Relaxed point defects in Sb8Se9S3 (P-1)

Each is one defect in a periodic cell, named by the atoms that it adds and removes. Nearby atoms may have rearranged, and its site needn't be the most stable one. Unless it was free, the lattice is the bulk crystal's, which may come from another functional.

P in place of one S atom (PS11Sb32Se36, charge -1), loosely relaxed in r2SCAN+rVV10:
80
Lattice="3.9864 -0.0752 11.9269 7.8904 11.5431 -0.0121 -7.9058 11.5371 0.0012" pbc="T T T"
Sb -4.973 9.562 0.319
Sb 2.904 9.642 0.343
Sb -0.954 9.632 0.361
Sb -0.979 21.094 0.352
S 2.968 4.384 0.535
Se -0.988 4.232 0.602
Se -1.007 15.787 0.647
S 2.958 15.934 0.57
S -6.916 10.796 1.391
P 0.973 10.954 1.456
Sb -3.047 6.088 1.622
Se -3.006 10.931 1.557
Se 4.943 10.938 1.556
Sb -3.032 17.617 1.632
Sb 0.982 17.734 1.721
Sb 0.983 6.294 1.761
Se -1.017 8.013 2.475
Se 2.94 8.031 2.508
Se -1.029 19.512 2.461
Se 2.954 19.541 2.479
Se 0.99 2.164 3.426
Se -2.937 13.746 3.458
Se 0.977 13.71 3.467
Se 4.964 13.767 3.463
Sb -0.985 11.846 4.236
Sb -4.894 11.927 4.199
Sb 2.984 11.922 4.192
Sb 6.875 11.885 4.237
Se -0.979 5.126 4.415
Se 2.969 5.094 4.444
Se -0.988 16.664 4.404
Se 2.957 16.635 4.457
Se 1.012 10.029 5.324
Se 0.991 21.546 5.334
S -2.959 10.152 5.412
S 4.938 10.166 5.404
Sb 0.977 3.724 5.583
Sb -2.953 15.29 5.627
Sb 0.971 15.284 5.617
Sb 4.944 15.29 5.658
Sb -0.98 7.705 6.265
Sb 6.916 7.733 6.274
Sb 2.997 7.751 6.324
Sb 2.986 19.313 6.308
S -0.978 12.872 6.491
S 6.917 12.897 6.481
Se 2.968 1.481 6.565
Se 2.963 13.041 6.563
Se 1.005 6.392 7.479
Se 4.95 6.365 7.514
Se 4.948 17.919 7.496
Se 0.997 17.952 7.477
Sb 0.957 11.111 7.7
Sb 8.87 11.095 7.696
Sb -2.912 11.174 7.654
Sb 4.972 11.175 7.65
Se -0.994 9.285 8.429
Se 6.894 9.284 8.441
Se 2.982 9.34 8.464
Se 2.976 20.878 8.464
Se 1.012 3.426 9.401
Se 4.997 3.488 9.418
Se 1.033 14.959 9.395
Se 5.006 14.958 9.461
Sb 3.065 16.671 10.145
Sb 2.968 5.289 10.186
Sb 6.924 16.773 10.202
Sb 7.048 5.384 10.257
Se -0.944 12.065 10.382
Se 6.953 12.061 10.385
S 2.985 12.16 10.532
S 10.881 12.191 10.519
S 1.032 7.02 11.329
Se 4.966 7.19 11.273
S 1.01 18.568 11.341
Se 4.958 18.721 11.28
Sb 4.939 1.938 11.526
Sb 1.049 13.451 11.585
Sb 8.958 13.469 11.584
Sb 4.945 13.088 11.826

Pd in place of one Sb atom (PdS12Sb31Se36, charge -1), relaxed in r2SCAN+rVV10:
80
Lattice="3.9864 -0.0752 11.9269 7.8904 11.5431 -0.0121 -7.9058 11.5371 0.0012" pbc="T T T"
Sb -4.986 9.547 0.324
Sb -0.971 9.533 0.33
Sb 2.934 9.585 0.317
Sb -0.963 21.119 0.371
S 2.944 15.932 0.533
Se -0.986 4.262 0.629
S 2.965 4.417 0.6
Se -0.995 15.773 0.632
S -6.909 10.822 1.424
S 0.975 10.785 1.388
Se -2.982 10.9 1.534
Se 4.924 10.922 1.569
Sb -3.037 6.131 1.673
Sb -3.039 17.646 1.674
Sb 0.97 17.758 1.747
Sb 1.002 6.175 1.776
Se -1.023 7.974 2.463
Se 2.963 7.995 2.492
Se -1.012 19.536 2.493
Se 2.933 19.557 2.515
Se 0.988 13.609 3.449
Se 0.988 2.466 3.539
Se -2.888 13.738 3.532
Se 4.931 13.744 3.554
Sb 3.018 11.845 4.237
Sb -1.05 11.765 4.272
Sb 6.958 12.091 4.314
Sb -4.984 12.18 4.255
Se 3.315 5.148 4.425
Se -1.292 5.166 4.428
Se -0.915 16.631 4.403
Se 2.926 16.6 4.452
Pd 1.01 4.535 4.949
Se 1.007 9.873 5.311
S -3.042 10.18 5.385
S 5.038 10.18 5.385
Se 1.003 21.518 5.407
Sb 0.983 15.206 5.561
Sb -2.832 15.333 5.737
Sb 4.861 15.34 5.756
Sb -1.12 7.684 6.14
Sb 3.141 7.705 6.147
Sb 6.974 7.756 6.329
Sb 2.941 19.329 6.381
S -0.951 12.759 6.514
Se 2.923 12.902 6.601
S 6.915 12.884 6.635
Se 2.956 1.536 6.684
Se 1.014 6.131 6.825
Se 5.003 6.319 7.537
Se 1.002 17.895 7.502
Se 4.899 17.868 7.543
Sb -2.938 11.21 7.613
Sb 5.005 11.179 7.629
Sb 0.99 10.865 7.721
Sb 8.884 11.093 7.747
Se -0.962 9.093 8.406
Se 2.968 9.126 8.414
Se 6.905 9.266 8.49
Se 2.99 20.86 8.524
Se 1.024 3.427 9.408
Se 1.005 14.962 9.428
Se 5.007 3.446 9.502
Se 4.995 14.987 9.467
Sb 3.011 5.221 10.158
Sb 2.967 16.768 10.183
Sb 7.001 16.871 10.226
Sb 7.026 5.348 10.269
Se -0.965 12.036 10.373
Se 6.95 12.066 10.415
S 2.985 12.152 10.513
S 10.894 12.182 10.573
Se 4.968 7.169 11.314
S 1.023 18.581 11.335
Se 4.954 18.719 11.288
S 1.001 7.08 11.358
Sb 4.955 1.856 11.64
Sb 1.045 13.372 11.592
Sb 4.91 13.423 11.592
Sb 8.943 13.464 11.606

Pd in place of one Sb atom (PdS12Sb31Se36, charge +1), relaxed in r2SCAN+rVV10:
80
Lattice="3.9864 -0.0752 11.9269 7.8904 11.5431 -0.0121 -7.9058 11.5371 0.0012" pbc="T T T"
Sb -4.887 9.555 0.305
Sb -0.881 9.581 0.342
Sb 3.018 9.611 0.323
Sb -0.87 21.14 0.345
Se -0.85 4.228 0.626
S 3.043 4.449 0.571
S 3.034 15.959 0.58
Se -0.911 15.838 0.65
S -6.799 10.84 1.366
S 1.059 10.838 1.387
Se -2.893 10.956 1.517
Se 5.02 10.968 1.546
Sb -2.96 6.149 1.681
Sb 1.1 6.219 1.728
Sb -2.944 17.688 1.671
Sb 1.047 17.788 1.742
Se -0.927 8.006 2.471
Se 3.035 8.04 2.504
Se -0.942 19.572 2.478
Se 3.052 19.583 2.499
Se 0.899 2.147 3.441
Se 0.898 13.639 3.483
Se -2.938 13.703 3.567
Se 4.791 13.691 3.619
Sb -1.096 11.767 4.21
Sb 2.868 11.808 4.197
Sb -4.981 11.902 4.248
Sb 6.778 11.867 4.319
Se -1.049 16.699 4.405
Se -1.128 5.034 4.458
Se 2.927 5.034 4.462
Se 2.872 16.653 4.459
Se 0.912 9.904 5.301
S -3.057 10.156 5.417
Se 0.93 21.548 5.396
S 4.857 10.168 5.466
Sb 0.916 3.603 5.634
Sb 0.881 15.322 5.593
Sb -2.992 15.348 5.684
Sb 4.822 15.355 5.728
Sb -1.04 7.65 6.194
Sb 2.886 7.747 6.253
Sb 6.836 7.792 6.342
Sb 2.913 19.349 6.376
S 6.846 12.919 6.549
Se 2.906 1.509 6.59
S -0.851 12.589 6.574
Se 2.588 12.708 6.687
Se 0.933 6.385 7.442
Pd 0.816 11.046 7.436
Se 0.916 17.945 7.485
Se 4.826 6.45 7.562
Se 4.918 17.964 7.565
Sb -2.931 11.142 7.679
Sb 4.788 11.191 7.715
Sb 8.766 11.127 7.753
Se -0.889 9.392 8.279
Se 2.616 9.535 8.322
Se 6.803 9.306 8.51
Se 2.921 20.881 8.518
Se 1.102 3.446 9.434
Se 5.106 3.494 9.389
Se 1.12 15.019 9.425
Se 5.075 15.015 9.477
Sb 3.088 5.232 10.185
Sb 3.075 16.795 10.187
Sb 7.129 5.386 10.254
Se -0.762 12.049 10.283
Sb 7.089 16.878 10.261
Se 7.037 12.098 10.424
S 3.094 0.661 10.535
S 3.112 12.202 10.54
Se 5.057 7.221 11.291
Se 5.046 18.771 11.294
S 1.12 7.056 11.361
S 1.098 18.617 11.352
Sb 5.07 1.926 11.492
Sb 1.143 13.404 11.578
Sb 9.054 13.449 11.62
Sb 5.029 13.464 11.622

Pd in place of one Sb atom (PdS12Sb31Se36, charge -3), loosely relaxed in r2SCAN+rVV10:
80
Lattice="3.9864 -0.0752 11.9269 7.8904 11.5431 -0.0121 -7.9058 11.5371 0.0012" pbc="T T T"
Sb -0.926 9.495 0.311
Sb 2.923 9.504 0.279
Sb -4.962 9.564 0.315
Sb -0.964 21.089 0.353
S 2.964 15.916 0.54
S 2.977 4.463 0.625
Se -0.977 15.782 0.633
Se -0.987 4.29 0.66
S -6.901 10.826 1.376
S 0.993 10.771 1.355
Se -2.958 10.906 1.509
Se 4.921 10.891 1.523
Sb -2.988 6.141 1.709
Sb -3.062 17.678 1.704
Sb 0.999 17.775 1.758
Sb 0.994 6.136 1.94
Se -1.034 8.001 2.485
Se 2.972 8.021 2.502
Se -0.976 19.559 2.504
Se 2.945 19.582 2.521
Se 0.983 13.584 3.452
Se -2.958 13.725 3.461
Se 4.956 13.698 3.48
Se 0.93 2.245 3.577
Pd 0.987 4.767 4.182
Sb 6.967 11.928 4.234
Sb -5.03 12.051 4.184
Sb -1.089 11.753 4.3
Sb 3.007 11.805 4.253
Se -1.384 5.379 4.366
Se 3.354 5.363 4.358
Se -0.937 16.601 4.398
Se 2.924 16.563 4.461
Se 0.967 9.9 5.36
S 4.912 10.044 5.444
S -2.974 10.102 5.442
Se 0.997 21.496 5.36
Sb 0.961 15.181 5.565
Sb -2.949 15.296 5.626
Sb 4.943 15.28 5.627
Sb -0.987 7.618 6.331
Sb 2.962 7.648 6.314
Sb 6.915 7.72 6.298
Sb 2.989 19.281 6.383
S -1.005 12.812 6.503
S 6.888 12.784 6.549
Se 2.921 1.488 6.599
Se 2.939 12.915 6.588
Se 0.988 6.147 7.328
Se 4.971 6.307 7.522
Se 0.987 17.888 7.477
Sb 4.975 11.136 7.636
Sb -2.988 11.21 7.63
Se 4.896 17.847 7.591
Sb 8.833 11.118 7.688
Sb 0.951 10.917 7.77
Se -1.022 9.199 8.522
Se 2.941 9.226 8.52
Se 6.908 9.252 8.457
Se 2.961 20.865 8.494
Se 1.056 3.457 9.442
Se 1.004 14.993 9.437
Se 4.992 14.995 9.437
Se 5.019 3.506 9.522
Sb 3.046 5.349 10.213
Sb 2.983 16.76 10.179
Sb 7.06 16.875 10.236
Sb 6.976 5.45 10.314
Se -0.956 12.081 10.397
Se 6.963 12.089 10.381
S 2.989 12.183 10.528
S 10.912 12.212 10.563
Se 4.972 7.277 11.178
S 1.019 7.076 11.33
S 1.025 18.644 11.342
Se 4.973 18.732 11.303
Sb 4.952 1.903 11.643
Sb 1.059 13.43 11.599
Sb 4.931 13.456 11.568
Sb 8.944 13.483 11.604

Pd in place of one Sb atom (PdS12Sb31Se36, charge -2, atomic moments summing to 0.7 μB), loosely relaxed in r2SCAN+rVV10:
80
Lattice="3.9864 -0.0752 11.9269 7.8904 11.5431 -0.0121 -7.9058 11.5371 0.0012" pbc="T T T"
Sb -4.965 9.532 0.307
Sb -0.936 9.526 0.318
Sb 2.934 9.553 0.315
Sb -0.96 21.089 0.36
S 2.947 15.916 0.514
S 2.973 4.437 0.642
Se -0.976 15.766 0.627
Se -0.971 4.275 0.659
S -6.898 10.814 1.385
S 0.99 10.769 1.397
Se -2.958 10.887 1.523
Se 4.926 10.903 1.554
Sb -3.001 6.14 1.684
Sb -3.031 17.665 1.703
Sb 0.997 17.759 1.747
Sb 1.009 6.108 1.886
Se -1.023 7.973 2.462
Se 2.979 7.995 2.503
Se -0.981 19.549 2.506
Se 2.945 19.566 2.516
Se 0.948 2.39 3.536
Se 0.961 13.612 3.464
Se -2.931 13.739 3.507
Se 4.926 13.746 3.523
Sb 3.003 11.852 4.241
Sb -5.034 12.148 4.209
Se -1.404 5.295 4.349
Sb -1.081 11.774 4.283
Sb 6.946 12.053 4.271
Se 3.374 5.269 4.352
Se -0.929 16.633 4.411
Se 2.885 16.59 4.465
Pd 0.984 4.716 4.635
Se 0.983 9.887 5.328
S -3.029 10.136 5.41
S 4.976 10.144 5.401
Se 0.976 21.514 5.38
Sb 0.947 15.209 5.591
Sb -2.892 15.337 5.691
Sb 4.874 15.351 5.699
Sb -1.095 7.688 6.189
Sb 3.067 7.701 6.204
Sb 6.931 7.742 6.322
Sb 2.937 19.32 6.375
S -0.994 12.774 6.518
Se 2.928 1.522 6.639
Se 2.918 12.923 6.597
S 6.897 12.863 6.595
Se 0.986 6.09 6.855
Se 4.973 6.319 7.545
Se 0.976 17.894 7.494
Sb -2.98 11.201 7.617
Sb 4.985 11.177 7.625
Se 4.88 17.874 7.551
Sb 0.96 10.888 7.737
Sb 8.848 11.117 7.709
Se -0.992 9.13 8.449
Se 2.945 9.166 8.455
Se 6.89 9.27 8.474
Se 2.951 20.861 8.508
Se 1.054 3.444 9.417
Se 4.995 14.993 9.441
Se 5.023 3.46 9.527
Se 1.005 14.971 9.45
Sb 3.049 5.261 10.183
Sb 2.966 16.77 10.181
Sb 7.049 16.878 10.216
Sb 7.011 5.383 10.307
Se -0.951 12.042 10.382
Se 6.968 12.075 10.404
S 2.999 12.166 10.529
S 10.907 12.182 10.566
S 1.008 7.08 11.328
Se 4.979 7.162 11.333
S 1.033 18.604 11.335
Se 4.969 18.725 11.292
Sb 1.061 13.372 11.609
Sb 4.933 13.475 11.579
Sb 8.948 13.455 11.599
Sb 4.962 1.843 11.657

Pd in place of one Sb atom (PdS12Sb31Se36, atomic moments summing to 0.7 μB), relaxed in r2SCAN+rVV10:
80
Lattice="3.9864 -0.0752 11.9269 7.8904 11.5431 -0.0121 -7.9058 11.5371 0.0012" pbc="T T T"
Sb -4.968 9.595 0.313
Sb -0.969 9.583 0.308
Sb 2.943 9.588 0.288
Sb -0.949 21.125 0.338
Se -0.975 4.303 0.647
S 2.97 4.436 0.57
Se -0.989 15.792 0.618
S 2.957 15.955 0.562
S 0.986 10.823 1.34
S -6.901 10.839 1.397
Se -2.972 10.939 1.531
Se 4.94 10.948 1.528
Sb -3.021 6.134 1.668
Sb 1.008 6.226 1.731
Sb -3.025 17.681 1.661
Sb 0.998 17.793 1.743
Se -1.021 8 2.438
Se 2.99 8.028 2.476
Se -1.013 19.56 2.47
Se 2.944 19.591 2.494
Se 0.984 2.151 3.443
Se 0.96 13.609 3.457
Se -2.86 13.689 3.578
Se 4.859 13.691 3.567
Sb -1.002 11.69 4.218
Sb 2.948 11.779 4.174
Sb -4.897 11.924 4.256
Sb 6.864 11.867 4.294
Se -1.05 5.051 4.433
Se 2.924 16.64 4.445
Se -0.989 16.683 4.393
Se 2.991 5.038 4.457
Se 0.984 9.773 5.074
S -2.978 10.133 5.421
S 4.946 10.158 5.434
Se 0.985 21.556 5.388
Sb 0.977 3.626 5.625
Sb 0.943 15.271 5.554
Sb -2.938 15.341 5.679
Sb 4.906 15.33 5.672
Sb -0.964 7.74 6.214
Sb 2.949 7.792 6.262
Sb 6.898 7.749 6.35
Sb 2.976 19.308 6.394
S 6.91 12.931 6.509
Se 2.97 1.515 6.6
S -0.737 12.543 6.568
Se 2.682 12.698 6.642
Se 0.998 6.405 7.429
Pd 0.95 11.019 7.382
Se 0.977 17.915 7.502
Se 4.892 6.424 7.562
Se 4.971 17.958 7.564
Sb -2.794 11.151 7.671
Sb 4.866 11.188 7.677
Sb 8.861 11.096 7.755
Se -0.769 9.426 8.307
Se 2.732 9.531 8.328
Se 6.864 9.297 8.496
Se 2.99 20.879 8.516
Se 1.045 3.447 9.436
Se 1.02 14.989 9.406
Se 5.011 15.008 9.446
Se 5.01 3.477 9.46
Sb 3.005 5.242 10.176
Sb 7.029 5.353 10.244
Sb 3.008 16.791 10.169
Sb 7.019 16.888 10.249
Se -0.94 12.071 10.362
Se 6.975 12.098 10.402
S 3.01 12.209 10.539
S 10.906 12.19 10.522
Se 4.986 7.222 11.29
S 1.038 18.601 11.341
Se 4.961 18.741 11.278
S 1.019 7.069 11.354
Sb 4.977 1.872 11.574
Sb 8.971 13.424 11.615
Sb 1.067 13.459 11.585
Sb 4.941 13.475 11.598

Ni in place of one Sb atom (NiS12Sb31Se36, charge -1, atomic moments summing to 1.7 μB), relaxed in r2SCAN+rVV10:
80
Lattice="3.9864 -0.0752 11.9269 7.8904 11.5431 -0.0121 -7.9058 11.5371 0.0012" pbc="T T T"
Sb -4.969 9.555 0.29
Sb -0.958 9.57 0.305
Sb 2.931 9.594 0.308
Sb -0.957 21.084 0.339
S 2.945 15.938 0.538
Se -0.972 4.251 0.632
S 2.965 4.422 0.564
Se -1.01 15.804 0.61
S -6.893 10.797 1.376
S 0.966 10.8 1.386
Se -2.971 10.907 1.512
Se 4.934 10.91 1.556
Sb -3.031 6.121 1.672
Sb 0.993 6.228 1.739
Sb -3.054 17.652 1.667
Sb 0.967 17.752 1.733
Se -1.033 7.995 2.449
Se 2.956 8.02 2.497
Se -1.018 19.529 2.464
Se 2.951 19.553 2.472
Se 0.99 13.646 3.377
Se -2.95 13.698 3.396
Se 0.782 1.919 3.55
Se 5.179 13.567 3.554
Sb -5.064 11.848 4.225
Sb -0.988 11.903 4.211
Sb 3.226 11.851 4.224
Se 2.945 5.013 4.385
Se -0.974 5.096 4.386
Se 2.976 16.572 4.372
Se -0.992 16.692 4.387
Ni 6.886 12.013 4.668
Se 1.026 9.948 5.326
Se 8.682 10.23 5.306
S -2.95 10.029 5.441
S 5.176 10.437 5.352
Sb -2.938 15.223 5.536
Sb 0.959 15.206 5.487
Sb 0.962 3.668 5.555
Sb 4.945 15.27 5.589
Sb 6.904 7.711 6.337
Sb -0.982 7.785 6.267
Sb 2.967 19.365 6.345
Sb 3.001 7.747 6.353
S -0.979 12.873 6.456
Se 2.946 13.033 6.548
Se 2.994 1.464 6.558
S 6.942 12.99 6.748
Se 1.025 6.369 7.433
Se 4.902 17.918 7.449
Se 4.958 6.333 7.536
Se 0.982 17.93 7.476
Sb -2.935 11.084 7.646
Sb 1.015 11.04 7.676
Sb 8.782 11.287 7.714
Sb 5.058 11.378 7.668
Se 3.036 9.354 8.439
Se 6.877 9.372 8.428
Se -0.971 9.242 8.479
Se 2.934 20.901 8.47
Se 1.031 3.42 9.447
Se 1.014 14.967 9.408
Se 4.978 14.994 9.433
Se 5.012 3.441 9.464
Sb 2.98 16.776 10.149
Sb 3.011 5.226 10.169
Sb 7.018 5.332 10.231
Sb 7.02 16.866 10.223
Se -0.954 12.064 10.371
Se 6.952 12.081 10.472
S 2.99 12.184 10.539
S 10.892 12.194 10.564
S 1.018 7.016 11.335
Se 4.974 7.185 11.273
S 1.015 18.583 11.348
Se 4.957 18.732 11.275
Sb 4.956 1.877 11.606
Sb 1.04 13.408 11.599
Sb 4.91 13.478 11.601
Sb 8.97 13.456 11.662

Ni in place of one Sb atom (NiS12Sb31Se36, charge +1), loosely relaxed in r2SCAN+rVV10:
80
Lattice="3.9864 -0.0752 11.9269 7.8904 11.5431 -0.0121 -7.9058 11.5371 0.0012" pbc="T T T"
Sb -4.979 9.568 0.334
Sb -0.981 9.561 0.314
Sb 2.934 9.589 0.302
Sb -0.958 21.122 0.357
S 2.965 4.431 0.578
Se -1.002 15.808 0.635
S 2.946 15.964 0.582
Se -0.989 4.288 0.663
S 0.972 10.826 1.345
S -6.909 10.846 1.401
Se -2.967 10.948 1.522
Se 4.917 10.958 1.544
Sb -3.033 6.125 1.665
Sb 1.001 6.217 1.742
Sb -3.031 17.673 1.662
Sb 0.979 17.803 1.755
Se -1.015 8.002 2.451
Se 2.96 8.033 2.495
Se -1.032 19.564 2.488
Se 2.939 19.594 2.514
Se 0.993 2.172 3.438
Se 0.97 13.627 3.46
Se -2.835 13.686 3.595
Se 4.866 13.703 3.588
Sb -0.966 11.717 4.163
Sb 2.957 11.782 4.154
Sb -4.874 11.9 4.256
Sb 6.862 11.877 4.281
Se -0.984 16.694 4.398
Se 2.929 16.652 4.438
Se -1.067 5.048 4.474
Se 3.014 5.025 4.491
Se 1.012 9.866 5.211
S -2.97 10.155 5.382
S 4.95 10.188 5.405
Se 0.997 21.546 5.397
Sb 0.951 15.328 5.577
Sb 0.992 3.539 5.665
Sb -2.907 15.344 5.705
Sb 4.874 15.341 5.706
Sb -0.95 7.596 6.154
Sb 2.956 7.678 6.212
Sb 6.903 7.784 6.344
Sb 2.984 19.373 6.376
S 6.932 12.937 6.504
Se 2.975 1.517 6.596
S -0.632 12.461 6.565
Se 2.609 12.631 6.654
Ni 0.965 10.976 7.23
Se 1.012 6.39 7.462
Se 0.989 17.94 7.478
Se 4.884 6.446 7.577
Sb -2.736 11.155 7.632
Se 5.009 17.996 7.568
Sb 4.836 11.202 7.655
Sb 8.862 11.093 7.77
Se -0.641 9.51 8.164
Se 2.641 9.61 8.198
Se 6.857 9.308 8.498
Se 3.017 20.895 8.517
Se 1.026 3.443 9.444
Se 1.016 14.997 9.404
Se 4.998 3.48 9.473
Se 4.997 15.016 9.468
Sb 2.995 5.228 10.196
Sb 2.979 16.792 10.186
Sb 7.02 5.353 10.257
Sb 7.006 16.875 10.264
Se -0.951 12.059 10.352
Se 6.959 12.087 10.407
S 3.005 12.197 10.509
S 10.891 12.187 10.526
Se 4.978 7.209 11.304
S 1.023 18.605 11.349
Se 4.948 18.762 11.297
S 1.01 7.086 11.37
Sb 4.97 1.853 11.577
Sb 1.058 13.433 11.569
Sb 4.926 13.441 11.598
Sb 8.961 13.421 11.623

Ni in place of one Sb atom (NiS12Sb31Se36, charge +3), loosely relaxed in r2SCAN+rVV10:
80
Lattice="3.9864 -0.0752 11.9269 7.8904 11.5431 -0.0121 -7.9058 11.5371 0.0012" pbc="T T T"
Sb -4.945 9.519 0.354
Sb -0.94 9.509 0.415
Sb 2.957 9.691 0.403
Sb -1.001 21.187 0.447
Se -0.972 4.286 0.56
S 2.963 4.417 0.599
S 2.987 15.958 0.554
Se -0.993 15.791 0.658
S -6.891 10.836 1.426
S 0.992 10.854 1.448
Se -2.978 10.912 1.559
Sb -3.042 6.153 1.658
Sb 1.021 6.224 1.738
Se 4.934 11.016 1.73
Sb -3.02 17.652 1.679
Sb 0.956 17.761 1.755
Se 2.969 7.999 2.533
Se -1.024 19.518 2.52
Se 2.939 19.541 2.547
Se -0.989 7.966 2.553
Se 5.478 14.209 3.25
Se 1.296 2.505 3.519
Se -2.89 13.705 3.539
Se 0.938 13.717 3.532
Sb 7.243 12.331 3.652
Sb -0.966 11.878 4.243
Se -1.259 4.584 4.304
Sb -4.789 11.932 4.267
Se 3.154 5.023 4.397
Sb 2.918 12.066 4.456
Se 2.947 16.499 4.541
Se -1.027 16.605 4.483
Ni 0.959 4.406 4.84
Se 1.244 10.122 5.266
Se 0.937 21.283 5.332
S -3.045 10.162 5.423
S 5.32 10.646 5.698
Sb -2.938 15.202 5.805
Sb 0.926 15.266 5.756
Sb 3.132 7.37 5.948
Sb -1.087 7.883 6.098
S 6.562 12.278 6.133
Sb 6.838 7.54 6.249
Sb 4.791 15.62 6.195
Sb 2.796 19.476 6.199
Se 2.883 1.425 6.649
Se 0.91 5.992 6.583
S -0.986 12.785 6.551
Se 2.949 13.088 6.816
Se 4.874 6.195 7.541
Se 0.956 17.927 7.455
Se 5.072 17.945 7.472
Sb 8.707 10.869 7.697
Sb 0.951 11.107 7.726
Sb -3.084 11.26 7.662
Sb 4.733 10.776 8.168
Se -0.88 9.144 8.317
Se 2.822 9.048 8.367
Se 2.932 20.819 8.483
Se 6.812 9.063 8.554
Se 1.03 3.484 9.344
Se 5.011 3.447 9.44
Se 1.015 14.991 9.452
Se 5.019 15.024 9.484
Sb 3.041 5.252 10.122
Sb 2.962 16.816 10.234
Sb 6.982 16.888 10.241
Sb 7.036 5.345 10.286
Se -0.948 12.013 10.358
Se 6.981 12.062 10.427
S 3.001 12.156 10.555
S 10.889 12.167 10.554
Se 5.002 7.251 11.309
S 1.034 18.559 11.342
Se 4.94 18.758 11.315
S 1.025 7.135 11.384
Sb 8.976 13.549 11.537
Sb 4.949 1.882 11.57
Sb 1.021 13.37 11.599
Sb 4.946 13.416 11.6

Ni in place of one Sb atom (NiS12Sb31Se36, charge -3), relaxed in r2SCAN+rVV10:
80
Lattice="3.9864 -0.0752 11.9269 7.8904 11.5431 -0.0121 -7.9058 11.5371 0.0012" pbc="T T T"
Sb 2.911 9.443 0.312
Sb -0.922 9.451 0.347
Sb -4.959 9.55 0.322
Sb -0.975 21.072 0.363
S 2.98 4.421 0.621
Se -0.98 15.778 0.645
S 2.962 15.919 0.579
Se -0.993 4.247 0.671
S 0.992 10.749 1.37
S -6.905 10.804 1.38
Se -2.958 10.89 1.521
Se 4.914 10.877 1.531
Sb -2.991 6.123 1.759
Sb -3.078 17.652 1.76
Sb 0.992 17.75 1.771
Sb 0.984 6.032 1.963
Se -1.022 7.96 2.521
Se 2.951 7.979 2.534
Se -0.99 19.539 2.512
Se 2.95 19.565 2.524
Se 0.979 13.625 3.422
Se -2.972 13.743 3.435
Se 0.948 2.3 3.466
Se 4.972 13.73 3.464
Ni 0.996 4.566 4.01
Sb -5.027 12.073 4.144
Sb 3.011 11.836 4.236
Sb 6.962 11.978 4.199
Sb -1.079 11.783 4.276
Se -1.123 5.299 4.448
Se 3.113 5.298 4.425
Se -0.984 16.619 4.396
Se 2.968 16.588 4.448
Se 0.974 9.951 5.344
Se 0.991 21.473 5.342
S 4.921 10.118 5.405
S -2.981 10.152 5.413
Sb 0.966 15.217 5.533
Sb -3.026 15.302 5.61
Sb 5.013 15.307 5.628
Sb 6.909 7.73 6.284
Sb -0.959 7.641 6.352
Sb 2.947 7.668 6.357
Sb 2.993 19.308 6.359
S 6.924 12.833 6.51
S -1.011 12.853 6.479
Se 2.885 1.508 6.557
Se 2.946 12.965 6.566
Se 0.995 6.263 7.477
Se 4.95 6.302 7.506
Se 0.988 17.916 7.461
Sb 4.991 11.191 7.609
Sb -2.992 11.253 7.607
Se 4.92 17.85 7.558
Sb 0.955 10.991 7.744
Sb 8.835 11.112 7.655
Se 6.885 9.269 8.438
Se -1.043 9.271 8.495
Se 2.965 9.308 8.505
Se 2.971 20.879 8.477
Se 1.017 14.988 9.442
Se 1.048 3.444 9.455
Se 5.016 3.488 9.513
Se 4.996 14.997 9.456
Sb 3.046 5.306 10.229
Sb 2.992 16.75 10.193
Sb 6.98 5.435 10.324
Sb 7.06 16.872 10.275
Se -0.951 12.07 10.408
Se 6.958 12.074 10.373
S 2.998 12.175 10.531
S 10.899 12.19 10.561
Se 4.975 7.251 11.2
Se 4.973 18.726 11.318
S 1.028 7.049 11.391
S 1.006 18.616 11.401
Sb 4.942 1.893 11.643
Sb 1.062 13.416 11.603
Sb 4.937 13.427 11.577
Sb 8.935 13.439 11.606

Ni in place of one Sb atom (NiS12Sb31Se36, charge -2, atomic moments summing to 0.9 μB), loosely relaxed in r2SCAN+rVV10:
80
Lattice="3.9864 -0.0752 11.9269 7.8904 11.5431 -0.0121 -7.9058 11.5371 0.0012" pbc="T T T"
Sb -4.98 9.545 0.33
Sb -0.966 9.522 0.299
Sb 2.931 9.567 0.297
Sb -0.969 21.117 0.381
S 2.958 15.928 0.529
Se -1.001 4.285 0.628
S 2.968 4.437 0.615
Se -1.001 15.774 0.642
S -6.91 10.835 1.411
S 0.976 10.78 1.363
Se -2.966 10.902 1.519
Se 4.908 10.92 1.554
Sb -3.015 6.139 1.684
Sb -3.066 17.654 1.705
Sb 0.979 17.761 1.747
Sb 0.992 6.163 1.813
Se -1.022 7.988 2.454
Se 2.951 8.01 2.491
Se -0.993 19.542 2.5
Se 2.93 19.567 2.52
Se 0.985 13.601 3.448
Se -2.92 13.747 3.485
Se 4.962 13.746 3.502
Se 0.968 2.455 3.654
Sb -5.013 12.195 4.226
Se -1.222 5.225 4.347
Se 3.237 5.2 4.35
Sb -1.068 11.766 4.291
Sb 3.039 11.842 4.254
Sb 6.981 12.091 4.28
Se -0.911 16.642 4.394
Se 2.923 16.604 4.444
Ni 1.006 4.584 4.894
Se 1.008 9.885 5.306
S -2.999 10.146 5.398
S 4.994 10.158 5.39
Se 1.007 21.507 5.384
Sb 0.982 15.201 5.553
Sb -2.904 15.375 5.656
Sb 4.939 15.377 5.666
Sb -1.036 7.623 6.205
Sb 3.059 7.636 6.215
Sb 6.963 7.759 6.318
Sb 2.963 19.331 6.371
S -0.966 12.79 6.51
Se 2.937 12.927 6.597
S 6.91 12.874 6.616
Se 2.975 1.515 6.678
Se 1.012 5.99 6.919
Se 5.003 6.31 7.523
Se 1.003 17.903 7.486
Se 4.904 17.863 7.538
Sb -2.921 11.22 7.591
Sb 5.014 11.196 7.604
Sb 0.987 10.813 7.744
Sb 8.887 11.086 7.714
Se -0.96 9.091 8.469
Se 2.966 9.129 8.464
Se 6.902 9.271 8.482
Se 2.996 20.868 8.511
Se 1.031 3.453 9.414
Se 0.998 14.982 9.441
Se 4.991 14.985 9.437
Se 5.01 3.463 9.5
Sb 3.022 5.259 10.157
Sb 2.974 16.764 10.194
Sb 7.004 16.876 10.224
Sb 7.012 5.382 10.286
Se -0.97 12.057 10.379
Se 6.952 12.08 10.403
S 2.991 12.167 10.522
S 10.898 12.191 10.573
S 0.998 7.075 11.337
Se 4.963 7.176 11.312
S 1.03 18.578 11.337
Se 4.955 18.74 11.293
Sb 4.952 1.871 11.639
Sb 1.048 13.381 11.594
Sb 4.921 13.45 11.586
Sb 8.941 13.479 11.595
